Relaxed structures: amorphous SiO2/HfO2 with an oxide layer of 75% Ta and 25% C

Each slab has the added oxide between SiO2 below and HfO2 above. Learned potentials melted, quenched and relaxed it. DFT then relaxed only its middle, for up to 12 steps.

A slab (C2Hf24O115Si24Ta6), relaxed in r2SCAN:
171
Lattice="10.5 0 0 0 10.5 0 0 0 30" pbc="T T F"
O 7.251 0.693 5.403
O 0.292 7.362 5.434
O 4.544 0.043 5.487
O 9.718 9.804 5.519
O 3.735 7.748 5.628
O 1.915 9.595 5.559
O 5.562 2.706 5.877
O 0.119 4.393 5.852
Si 5.759 1.071 6.04
Si 0.486 8.895 6.004
Si 3.477 9.357 6.009
Si 8.717 0.44 6.135
O 9.642 1.796 6.134
O 4.323 5.068 6.134
Si 0.344 5.976 6.331
Si 3.5 6.407 6.59
Si 5.507 4.121 6.749
Si 10.071 3.192 6.846
O 1.92 6.02 6.808
O 6.832 5.11 6.881
O 9.479 6.137 7.26
O 5.866 0.78 7.637
O 8.721 3.647 7.611
O 0.529 8.757 7.638
O 3.595 9.379 7.638
O 8.28 10.356 7.607
Si 8.234 5.179 7.748
O 4.152 6.838 8.017
O 6.113 8.684 8.023
O 0.654 3.058 8.062
O 5.189 3.599 8.257
Si 6.819 10.139 8.29
Si 4.563 8.34 8.442
O 0.574 0.648 8.634
Si 0.458 9.596 9.01
Si 0.862 2.076 9.307
O 7.856 5.555 9.291
Si 5.542 3.315 9.846
O 6.559 10.423 9.833
O 2.313 2.475 9.87
O 1.625 8.931 9.926
O 4.247 8.69 9.971
O 9.687 9.618 10.002
O 9.736 7.116 10.2
O 4.713 2.056 10.429
O 7.001 2.889 10.514
Si 8.876 5.799 10.544
O 10.45 2.111 10.643
O 9.894 4.567 10.6
O 5.02 4.675 10.55
Si 2.938 9.229 10.777
Si 3.252 1.841 11.018
Si 9.28 8.441 11.011
O 2.953 0.286 11.135
O 7.655 8.481 11.108
Si 6.856 9.859 11.303
Si 10.117 3.349 11.623
O 7.841 0.529 11.832
Si 7.45 2.123 11.924
O 5.152 6.888 11.913
Si 4.792 5.327 11.994
O 8.288 6.054 12.051
O 3.09 8.482 12.197
O 5.58 9.514 12.262
O 8.78 2.935 12.411
O 3.033 2.499 12.499
O 3.238 5.098 12.465
O 0.798 3.81 12.644
Si 4.632 8.223 12.643
O 9.749 8.353 12.551
O 5.824 4.659 13.046
O 6.394 2.009 13.141
Si 2.361 3.869 13.071
Ta 8.751 7.055 13.653
O 4.576 7.96 14.228
O 0.009 6.502 14.447
O 7.366 8.044 14.364
O 8.001 5.565 14.635
O 2.366 4.075 14.716
Ta 6.522 4.452 14.785
O 2.315 10.012 14.899
Hf 6.664 1.314 15.03
O 7.871 3.029 15.035
O 8.521 0.255 15.107
O 5.239 2.855 15.336
O 5.042 5.439 15.548
C 2.634 0.341 15.627
O 5.768 10.082 15.697
Ta 0.848 5.5 15.805
Ta 5.642 8.245 15.757
C 9.444 0.316 15.977
O 10.371 4.013 16.089
Hf 3.87 4.018 16.24
O 2.965 1.209 16.345
O 9.759 1.504 16.503
O 10.107 9.873 16.466
Hf 8.66 3.281 16.905
O 7.05 4.591 16.915
O 2.538 5.522 16.923
O 6.92 7.301 16.876
O 7.098 1.783 16.996
O 4.354 7.926 17.099
O 0.041 6.44 17.154
O 4.077 3.155 18.056
Ta 7.059 6.062 18.243
Hf 10.47 0.697 18.45
O 8.846 4.919 18.415
O 5.202 5.557 18.41
Hf 3.474 6.646 18.54
O 1.689 10.1 18.452
O 1.261 2.166 18.584
O 8.456 10.257 18.584
O 5.061 0.421 18.686
Hf 6.965 1.179 18.841
O 8.567 7.318 18.795
O 8.93 2.347 18.875
Hf 3.077 1.49 18.968
O 1.544 7.139 19.019
Ta 10.254 6.469 19.096
O 6.468 8.079 19.662
O 6.632 2.845 19.928
O 3.558 8.155 19.851
Hf 4.792 3.992 19.98
Hf 1.627 9.015 20.105
Hf 8.343 8.959 20.063
Hf 5.051 9.436 20.081
Hf 8.45 3.875 20.157
O 7.014 5.333 20.29
O 3.513 5.488 20.326
O 10.234 8.015 20.324
O 10.419 0.044 20.414
O 3.202 0.019 20.539
O 3.565 2.589 20.474
O 10.173 5.182 20.488
O 6.873 10.486 20.586
O 1.582 4.138 22.165
O 5.081 4.136 22.163
O 8.579 4.139 22.166
O 1.583 9.389 22.162
O 5.08 9.385 22.164
O 8.579 9.389 22.161
O 1.582 1.415 22.358
O 5.08 1.412 22.358
O 8.58 1.415 22.357
O 1.58 6.664 22.356
O 5.08 6.661 22.358
O 8.58 6.663 22.357
Hf 3.33 0.298 22.649
Hf 6.83 0.298 22.648
Hf 10.33 0.301 22.645
Hf 3.329 5.547 22.646
Hf 6.829 5.547 22.649
Hf 10.329 5.549 22.649
Hf 1.582 2.884 23.749
Hf 5.081 2.883 23.747
Hf 8.581 2.883 23.748
Hf 1.581 8.134 23.745
Hf 5.081 8.132 23.747
Hf 8.581 8.134 23.745
O 3.331 4.175 24.12
O 6.828 4.175 24.121
O 10.33 4.177 24.122
O 3.33 9.425 24.121
O 6.831 9.425 24.12
O 10.33 9.427 24.114
O 3.331 1.734 24.175
O 6.831 1.734 24.174
O 10.331 1.736 24.173
O 3.329 6.983 24.171
O 6.831 6.984 24.174
O 10.331 6.987 24.173

A slab (C2Hf24O115Si24Ta6), relaxed in r2SCAN:
171
Lattice="10.5 0 0 0 10.5 0 0 0 30" pbc="T T F"
O 6.674 5.241 5.302
O 9.338 4.465 5.442
O 5.724 2.921 5.546
O 8.583 6.984 5.531
O 5.652 0.36 5.675
O 0.932 2.723 5.818
O 3.814 4.537 5.757
O 0.122 8.522 5.773
O 7.84 9.416 5.77
Si 8.158 5.497 5.931
O 5.369 8.294 5.922
O 1.144 0.239 6.016
Si 5.435 4.437 6
O 3.397 1.702 6.109
O 3.029 6.829 6.138
Si 9.041 8.372 6.188
Si 5.002 1.686 6.292
Si 6.322 9.556 6.336
Si 0.051 3.935 6.396
Si 1.845 1.586 6.519
O 1.177 5.092 6.618
Si 1.333 9.261 6.62
Si 2.759 5.348 6.72
O 2.973 9.179 6.663
Si 4.019 7.942 6.754
O 5.596 4.886 7.563
O 8.157 5.403 7.559
O 5.412 1.902 7.837
O 9.838 3.473 7.791
O 8.956 8.503 7.809
O 6.14 9.698 7.954
O 1.737 1.59 8.138
O 4.577 7.365 8.19
O 0.969 8.95 8.177
O 3.217 5.222 8.302
Si 8.679 4.283 8.609
Si 4.744 5.787 8.616
Si 9.995 9.21 8.822
O 9.903 0.354 8.871
O 7.448 3.324 9.067
Si 6.164 2.304 9.197
Si 0.716 1.375 9.362
O 3.976 10.26 9.368
Si 5.615 9.968 9.522
O 6.47 0.855 9.879
O 0.552 2.899 9.979
O 9.333 4.8 9.995
O 5.574 5.755 9.961
O 1.007 6.035 10.016
O 4.985 2.998 10.109
O 10.16 8.389 10.232
O 1.563 0.475 10.425
Si 0.383 4.514 10.401
O 2.312 8.423 10.484
Si 2.836 9.963 10.48
Si 0.966 7.523 10.752
O 5.682 8.985 10.812
O 3.546 5.711 11.511
Si 5.199 5.725 11.514
Si 4.801 3.115 11.706
O 0.982 4.444 11.907
O 3.572 10.256 11.93
O 8.501 2.115 11.995
C 8.475 0.962 12.159
O 3.268 3.31 12.237
O 5.694 4.357 12.211
O 5.965 6.859 12.307
O 8.479 10.316 12.323
O 5.335 1.824 12.436
Si 2.513 4.739 12.371
O 0.916 7.316 12.384
O 8.678 5.78 12.697
Ta 5.075 8.441 12.836
Si 4.434 0.642 13.003
O 3.287 7.984 13.218
O 5.61 10.15 13.446
C 8.839 4.975 13.496
Si 1.955 7.142 13.647
O 2.345 5.542 13.766
O 3.383 1.048 14.123
O 9.006 4.138 14.304
O 5.526 7.966 14.606
O 0.444 0.613 14.997
O 1.415 7.618 15.079
O 7.782 0.632 15.628
Ta 2.197 0.831 15.579
O 4.994 2.555 16.206
O 9.796 9.037 16.156
O 5.13 10.147 16.163
Ta 9.482 0.475 16.348
O 10.237 5.842 16.431
Ta 5.341 8.136 16.542
Ta 6.158 1.165 16.61
O 2.232 2.338 16.575
O 5.003 6.252 16.566
O 9.928 2.269 16.663
Hf 9.043 4.053 16.658
Ta 0.319 7.572 16.699
O 2.327 9.93 16.733
O 7.302 3.001 16.802
O 7.573 5.502 16.767
Hf 5.729 4.417 17.053
O 7.015 8.379 17.201
O 1.413 7.896 18.193
O 4.298 8.38 18.242
O 9.263 0.142 18.26
O 4.178 3.9 18.333
O 6.603 0.614 18.363
O 9.346 7.691 18.455
O 3.936 0.764 18.613
Hf 2.718 2.492 18.561
O 9.221 4.458 18.563
Hf 7.983 6.117 18.686
Hf 2.542 9.656 18.842
O 1.382 0.908 18.938
O 6.368 4.923 18.946
Hf 7.664 9.343 19.01
O 1.327 3.603 19.22
O 6.834 7.482 19.595
Hf 10.276 0.627 20.102
Hf 5.249 0.912 20.167
Hf 5.007 4.133 20.198
Hf 10.384 4.357 20.218
Hf 0.064 7.637 20.184
Hf 4.973 7.863 20.183
O 6.245 2.561 20.338
O 1.052 9.398 20.289
O 1.049 6.028 20.376
O 6.244 9.661 20.389
O 9.511 2.432 20.605
O 3.659 2.509 20.583
O 4.192 6.047 20.599
O 8.962 6.045 20.596
O 3.687 9.444 20.596
O 8.978 9.518 20.587
O 4.959 0.748 22.284
O 10.21 0.756 22.289
O 4.953 4.251 22.279
O 10.204 4.265 22.286
O 4.96 7.746 22.287
O 10.212 7.77 22.296
O 2.429 0.754 22.481
O 7.679 0.755 22.485
O 2.424 4.254 22.472
O 7.676 4.26 22.479
O 2.43 7.757 22.484
O 7.682 7.759 22.491
Hf 3.54 2.505 22.761
Hf 8.789 2.509 22.766
Hf 3.544 6.003 22.762
Hf 8.794 6.009 22.775
Hf 3.545 9.505 22.768
Hf 8.798 9.509 22.78
Hf 0.956 0.758 23.874
Hf 6.205 0.752 23.872
Hf 0.956 4.258 23.869
Hf 6.202 4.253 23.867
Hf 0.962 7.759 23.879
Hf 6.207 7.752 23.875
O 4.904 2.504 24.238
O 10.155 2.517 24.24
O 4.909 5.997 24.241
O 10.163 6.013 24.249
O 4.91 9.501 24.245
O 2.099 2.508 24.291
O 7.347 2.506 24.291
O 2.106 6.004 24.29
O 7.351 6.002 24.3
O 2.105 9.509 24.296
O 7.351 9.506 24.302
O 10.161 9.517 24.26

A slab (C2Hf24O115Si24Ta6), relaxed in r2SCAN:
171
Lattice="10.5 0 0 0 10.5 0 0 0 30" pbc="T T F"
O 9.456 5.36 5.306
O 6.75 5.894 5.327
O 4.896 7.964 5.301
O 4.37 0.25 5.602
O 0.571 7.324 5.602
O 1.628 4.806 5.688
O 2.514 9.02 5.703
O 4.18 5.397 5.759
Si 5.356 6.507 5.92
O 3.513 2.834 6.047
Si 0.357 5.767 6.041
Si 4.083 9.208 6.026
O 6.089 2.103 6.068
Si 8.049 5.33 6.132
O 0.042 10.028 6.056
Si 1.043 8.726 6.262
Si 4.574 1.642 6.42
Si 3.06 4.377 6.36
O 7.927 3.803 6.641
O 8.487 1.21 6.837
Si 7.349 2.369 7.049
Si 9.803 0.37 7.26
O 8.207 6.273 7.453
O 5.62 6.753 7.503
O 4.476 9.098 7.606
O 0.142 5.611 7.662
O 1.114 8.47 7.854
O 4.504 1.344 8.024
O 0.369 1.413 7.964
O 2.906 4.525 7.984
Si 4.758 7.742 8.44
O 9.441 9.755 8.388
O 6.78 2.412 8.585
Si 9.351 6.058 8.567
O 3.315 7.041 8.607
Si 0.017 8.71 9.012
Si 2.888 5.586 9.181
Si 5.449 1.735 9.257
O 9.679 7.401 9.365
Si 0.336 1.798 9.524
O 0.132 3.377 9.709
O 8.816 5.089 9.727
O 5.496 8.163 9.828
O 5.758 0.311 9.94
O 9.595 1.056 10.304
O 1.682 1.359 10.289
O 4.695 2.773 10.259
O 0.94 9.001 10.326
O 2.615 5.275 10.628
Si 9.643 4.156 10.74
Si 5.188 9.513 10.726
O 3.568 9.492 10.848
O 8.631 3.14 11.505
Si 2.104 9.114 11.464
Si 9.22 1.648 11.782
O 0.05 4.907 11.821
Si 1.657 1.329 11.927
Si 4.463 2.664 11.875
O 5.966 9.648 12.16
O 5.714 1.766 12.322
O 3.059 1.986 12.317
O 2.258 7.855 12.448
O 8.141 0.713 12.509
O 0.211 1.902 12.469
O 1.664 10.312 12.45
O 4.476 4.018 12.736
Si 6.555 0.52 12.865
Si 0.543 4.799 13.35
O 7.613 6.146 13.357
O 1.908 4.049 13.735
C 6.788 6.88 13.747
O 0.686 6.372 13.873
Si 2.067 7.268 13.939
O 5.97 7.607 14.127
O 3.34 6.269 14.211
O 9.817 4.405 14.329
Ta 3.725 4.463 14.437
O 6.388 0.617 14.461
O 3.394 0.705 15.07
O 5.528 4.53 15.079
O 1.896 8.218 15.205
C 2.268 0.622 15.333
O 8.834 7.543 15.537
O 1.134 0.585 15.589
Ta 9.583 5.819 15.636
O 8.623 10.324 15.74
O 3.337 3.537 16.139
Ta 6.964 0.452 16.255
O 8.403 4.802 16.599
O 6.013 9.419 16.585
O 0.554 6.188 16.651
Hf 6.425 4.619 16.795
O 6.195 6.499 16.928
O 3.42 6.699 16.924
Ta 8.999 8.843 17.03
O 6.718 2.159 17.129
Ta 1.855 7.672 17.14
O 0.27 8.966 17.305
Hf 4.95 7.91 17.546
O 3.053 9.142 17.601
Ta 3.184 3.291 18.057
O 1.86 4.595 18.242
O 8.099 10.225 18.2
O 8.481 7.562 18.299
O 1.974 1.868 18.435
O 5.163 4.117 18.383
O 4.441 1.603 18.545
O 1.524 7.203 19.094
O 5.165 9.437 19.069
Hf 3.383 10.443 19.194
Hf 6.272 2.134 19.292
O 4.91 6.865 19.288
O 8.311 2.129 19.399
O 8.457 5.168 19.536
O 1.344 10.219 19.625
O 3.252 3.788 20.074
Hf 1.546 5.226 20.123
Hf 8.484 7.103 20.211
Hf 8.401 10.423 20.232
Hf 1.277 1.735 20.337
Hf 4.945 5.035 20.341
O 0.276 3.575 20.392
O 9.738 8.816 20.442
O 6.458 3.617 20.596
Hf 8.694 3.651 20.609
O 7.21 8.739 20.563
Hf 5.251 8.286 20.713
Hf 1.239 8.517 20.651
O 3.273 8.901 20.687
O 6.637 0.84 20.835
O 3.075 1.13 20.945
O 10.028 1.013 21.007
O 3.189 6.114 21.016
O 6.534 6.368 21.02
O 10.392 6.361 20.957
O 1.426 4.806 22.566
O 4.933 4.806 22.568
O 8.426 4.803 22.57
O 1.426 10.055 22.566
O 4.936 10.055 22.567
O 8.427 10.053 22.57
O 1.425 2.079 22.759
O 4.928 2.08 22.76
O 8.425 2.078 22.766
O 1.427 7.33 22.758
O 4.93 7.33 22.762
O 8.428 7.329 22.764
Hf 3.178 0.966 23.05
Hf 3.178 6.216 23.05
Hf 6.676 0.963 23.055
Hf 10.175 0.964 23.052
Hf 6.679 6.213 23.054
Hf 10.176 6.215 23.052
Hf 1.427 3.55 24.148
Hf 1.429 8.8 24.148
Hf 4.928 3.55 24.15
Hf 8.426 3.549 24.153
Hf 4.931 8.8 24.151
Hf 8.429 8.799 24.153
O 3.176 4.842 24.52
O 6.677 4.84 24.527
O 10.175 4.842 24.524
O 3.179 10.092 24.518
O 6.678 10.09 24.529
O 10.178 10.092 24.525
O 3.175 2.402 24.574
O 6.674 2.399 24.58
O 10.178 2.401 24.577
O 6.679 7.649 24.579
O 3.178 7.652 24.575
O 10.18 7.651 24.576

A slab (C2Hf24O115Si24Ta6), relaxed in r2SCAN:
171
Lattice="10.5 0 0 0 10.5 0 0 0 30" pbc="T T F"
O 3.771 7.743 5.293
O 9.585 5.311 5.397
O 9.465 2.635 5.52
O 9.933 0.17 5.571
O 1.26 6.575 5.57
O 5.697 9.625 5.574
O 1.648 9.165 5.671
O 7.476 1.032 5.934
O 9.752 8.157 5.95
Si 2.315 7.725 5.989
Si 10.224 6.617 6.135
O 6.062 6.858 6.064
Si 5.131 8.196 6.08
Si 9.016 1.282 6.287
O 4.958 1.707 6.27
Si 9.757 3.975 6.325
Si 0.182 9.459 6.287
Si 6.038 0.501 6.396
O 5.662 4.224 6.639
O 0.708 3.971 7.042
Si 4.71 3.021 7.208
O 3.136 3.356 7.236
Si 5.891 5.716 7.238
O 8.655 4.036 7.513
O 2.402 7.455 7.599
O 9.818 6.382 7.706
O 4.741 8.423 7.651
O 9.345 1.273 7.908
O 0.458 9.829 7.863
O 6.136 0.165 7.956
Si 1.774 3.389 8.107
O 4.539 5.926 8.13
O 7.151 5.95 8.227
Si 8.667 5.42 8.347
Si 3.788 7.325 8.406
O 1.317 1.88 8.538
Si 0.189 0.711 8.697
O 5.104 2.772 8.753
O 2.296 4.037 9.546
Si 6.103 10.055 9.456
O 6.999 8.664 9.574
O 8.722 6.105 9.89
O 3.407 7.624 9.938
O 4.586 9.854 9.986
O 10.445 0.329 10.239
Si 5.58 2.311 10.21
O 6.457 0.943 10.312
Si 7.576 7.276 10.356
O 6.477 3.583 10.693
O 6.269 6.386 10.755
Si 3.543 8.974 10.843
O 4.109 2.333 10.95
Si 3.185 3.699 10.916
O 2.181 9.818 11.085
O 4.279 4.852 11.35
Si 5.914 4.944 11.394
O 8.236 7.984 11.631
Si 0.724 10.344 11.604
O 2.068 3.522 12.065
O 4.181 8.533 12.252
O 0.011 9.063 12.32
O 0.708 1.181 12.567
O 6.783 4.869 12.792
Si 9.297 8.104 12.842
O 9.667 3.766 13.218
O 9.558 6.545 13.309
Ta 0.823 2.978 13.361
Si 4.165 9.01 13.792
Ta 8.268 5.163 13.897
O 3.094 10.175 14.019
O 1.526 4.946 14.143
O 8.55 8.854 14.075
O 5.735 9.352 14.215
O 7.34 6.603 14.723
O 3.838 7.797 14.803
O 1.218 2.219 15.065
C 0.982 5.499 15.152
Ta 7.054 8.417 15.185
O 8.067 4.081 15.399
O 1.163 6.752 15.44
Hf 2.031 0.279 15.616
O 0.405 9.631 15.562
O 0.207 4.782 15.895
O 4.189 1.086 15.953
O 5.485 4.103 16.611
O 5.814 7.613 16.552
O 3.481 5.93 16.711
Ta 3.953 7.695 16.714
O 7.59 9.432 16.669
C 5.017 0.841 16.843
Ta 0.417 8.168 16.779
O 2.475 8.943 16.81
O 9.436 7.064 16.929
O 6.12 1.55 17.073
Hf 7.311 3.437 17.114
Hf 0.787 3.207 17.151
O 2.769 3.573 17.191
O 9.377 2.346 17.333
Si 4.062 4.495 17.268
O 1.687 1.121 17.401
O 4.872 10.385 17.709
O 9.74 9.468 18.016
Si 8.151 9.125 18.169
O 0.349 4.792 18.547
O 7.647 5.023 18.487
O 0.87 7.565 18.595
O 4.54 4.888 18.789
O 4.449 7.658 18.758
O 7.69 7.692 18.809
O 7.5 2.453 18.981
Hf 9.57 6.292 18.959
Hf 9.456 1.206 19.085
O 4.144 2.085 19.137
O 0.738 2.452 19.125
O 7.737 10.404 19.113
Hf 6.056 6.326 19.235
Hf 5.933 1.034 19.312
Hf 2.309 1.057 19.322
O 2.755 9.663 19.734
O 0.44 0.092 20.009
Hf 0.876 8.648 20.399
Hf 4.152 3.667 20.514
Hf 0.742 3.897 20.531
Ta 4.2 8.564 20.52
O 5.256 10.088 20.471
Hf 7.713 3.72 20.574
O 2.483 4.744 20.579
O 9.371 4.883 20.598
O 6.039 4.853 20.677
O 9.802 7.45 20.662
O 9.299 2.217 20.858
O 5.722 7.376 20.907
O 2.433 2.229 20.997
O 5.976 2.266 20.971
O 2.525 7.587 21.028
O 0.697 3.411 22.605
O 4.203 3.41 22.599
O 7.701 3.411 22.602
O 0.702 8.662 22.615
O 4.204 8.663 22.615
O 7.705 8.665 22.616
O 0.701 0.884 22.802
O 4.202 0.883 22.801
O 7.702 0.884 22.809
O 0.703 6.136 22.802
O 4.203 6.136 22.798
O 7.702 6.138 22.803
Hf 2.452 2 23.085
Hf 5.951 1.999 23.087
Hf 9.451 2.002 23.091
Hf 2.453 7.253 23.096
Hf 5.952 7.254 23.095
Hf 9.453 7.254 23.097
Hf 0.701 4.665 24.189
Hf 4.202 4.663 24.183
Hf 7.7 4.663 24.187
Hf 0.702 9.918 24.197
Hf 4.201 9.917 24.198
Hf 7.702 9.916 24.201
O 2.451 0.567 24.619
O 5.948 0.565 24.623
O 9.453 0.566 24.623
O 2.453 3.372 24.554
O 5.95 3.369 24.556
O 9.448 3.371 24.562
O 2.453 5.812 24.616
O 5.949 5.81 24.616
O 9.451 5.811 24.617
O 2.452 8.624 24.569
O 5.953 8.621 24.571
O 9.455 8.623 24.572

A slab (C2Hf24O115Si24Ta6), relaxed in r2SCAN:
171
Lattice="10.5 0 0 0 10.5 0 0 0 30" pbc="T T F"
O 0.125 0.099 5.244
O 0.422 7.996 5.302
O 8.546 9.056 5.548
O 2.744 9.601 5.451
O 8.246 1.367 5.669
Si 1.164 9.407 5.71
O 8.871 6.288 5.811
O 7.656 3.997 5.853
Si 9.131 0.048 5.951
Si 9.46 7.758 6.032
O 4.395 0.877 6.401
O 6.388 6.367 6.388
O 4.925 8.612 6.466
Si 7.702 5.45 6.587
Si 3.871 9.848 6.636
Si 7.792 2.586 6.658
O 3.899 6.18 7.108
Si 5.206 7.167 7.149
O 3.931 3.467 7.212
O 6.352 2.299 7.312
O 1.158 9.436 7.322
Si 4.771 2.083 7.444
O 9.299 10.493 7.58
O 9.624 7.905 7.667
O 8.867 2.793 7.87
Si 3.706 4.853 8.044
Si 10.282 9.322 8.128
O 7.91 5.144 8.193
O 3.472 9.816 8.224
O 2.251 5.004 8.743
O 5.641 7.363 8.714
O 4.45 1.598 8.957
Si 8.786 3.986 8.98
O 10.235 4.693 9.15
O 4.855 4.935 9.205
Si 3.721 0.253 9.493
Si 1.174 4.48 9.829
O 10.322 9.281 9.751
Si 5.422 6.301 9.891
O 2.344 0.587 10.229
O 1.283 2.899 10.174
O 8.357 3.527 10.443
O 4.636 9.989 10.562
O 6.774 6.012 10.722
O 4.321 6.9 10.93
Si 1.422 1.583 11.091
O 5.751 3.002 11.194
O 1.34 5.331 11.203
Si 9.842 9.828 11.206
O 8.25 10.194 11.246
O 0.073 0.763 11.392
C 4.764 3.531 11.479
O 3.781 4.08 11.767
Si 8.66 3.498 12.04
Si 4.864 10.091 12.15
Si 7.109 6.007 12.315
O 6.035 0.657 12.393
Si 7.636 0.581 12.451
O 2.025 1.977 12.534
O 8.295 2.032 12.512
O 10.181 3.842 12.486
Si 4.628 7.239 12.476
O 10.096 8.849 12.49
O 8.062 7.245 12.634
Si 0.717 5.088 12.683
O 5.361 8.65 12.651
O 7.725 4.598 12.758
O 3.522 10.425 12.977
O 5.675 6.148 13.065
O 10.473 6.403 13.192
O 3.272 7.167 13.355
Si 9.443 7.627 13.4
Si 2.89 1.246 13.686
O 1.864 4.839 13.83
O 7.989 10.414 13.9
O 4.168 2.195 14.011
O 6.847 2.343 14.806
Ta 3.088 5.963 14.777
O 2.097 0.955 15.048
O 9.151 7.757 14.982
O 4.44 4.679 15.087
Ta 5.143 2.989 15.416
Ta 7.442 0.679 15.536
O 4.601 7.182 15.741
O 5.725 0.256 16.094
O 2.047 6.681 16.09
O 8.261 9.555 16.441
O 7.813 5.832 16.478
O 8.753 1.429 16.743
O 3.92 2.347 16.702
C 5.293 7.025 16.787
Ta 8.559 7.549 16.915
Hf 2.283 0.952 17.036
O 6.19 3.469 17.085
O 3.19 9.466 17.086
O 6.049 8.069 17.158
O 10.292 7.313 17.441
O 0.61 10.021 17.427
O 5.3 5.996 17.508
Hf 1.695 8.077 17.483
Ta 9.325 0 17.87
O 1.198 2.315 17.877
Hf 5.077 9.797 17.888
Ta 7.177 4.989 18.152
O 6.485 0.756 18.556
O 3.779 0.885 18.594
Hf 5.054 2.572 18.566
O 8.57 8.87 18.619
O 8.49 3.914 18.82
O 7.899 6.645 18.815
O 2.61 7.49 19.015
O 3.473 3.708 19.254
O 5.978 4.142 19.54
O 9.082 0.692 19.625
Hf 1.504 3.016 19.725
O 1.587 0.689 19.92
O 0.407 4.625 19.919
O 4.821 9.333 19.853
Hf 7.048 0.752 20.516
Hf 8.662 7.803 20.525
O 5.254 1.711 20.571
O 5.224 6.351 20.645
Hf 3.512 0.533 20.672
Hf 9.229 4.038 20.741
Hf 3.711 7.611 20.687
O 10.282 8.905 20.724
Hf 4.393 4.582 20.878
Hf 0.056 0.353 21.094
O 10.499 2.4 21.053
O 7.57 9.371 21.232
O 2.78 2.399 21.318
O 7.834 2.388 21.279
O 2.819 5.805 21.261
O 8.356 5.866 21.251
O 2.686 9.321 21.356
O 3.944 0.604 22.893
O 9.196 0.605 22.905
O 3.944 4.111 22.898
O 9.195 4.107 22.906
O 3.943 7.603 22.895
O 9.196 7.602 22.905
O 1.417 0.604 23.091
O 6.668 0.605 23.095
O 1.414 4.107 23.085
O 6.669 4.106 23.095
O 1.414 7.601 23.091
O 6.668 7.605 23.098
Hf 2.533 2.356 23.373
Hf 7.786 2.355 23.386
Hf 2.534 5.855 23.378
Hf 7.786 5.857 23.389
Hf 2.532 9.353 23.375
Hf 7.784 9.355 23.387
Hf 5.194 0.604 24.48
Hf 10.451 0.603 24.486
Hf 5.198 4.105 24.483
Hf 10.452 4.104 24.487
Hf 5.193 7.604 24.483
Hf 10.449 7.602 24.489
O 3.901 2.356 24.847
O 3.901 9.356 24.848
O 1.099 2.357 24.902
O 6.342 2.355 24.907
O 9.156 2.355 24.86
O 1.098 5.85 24.909
O 3.9 5.863 24.856
O 6.342 5.853 24.911
O 9.153 5.861 24.866
O 1.099 9.351 24.908
O 6.343 9.355 24.911
O 9.157 9.356 24.858
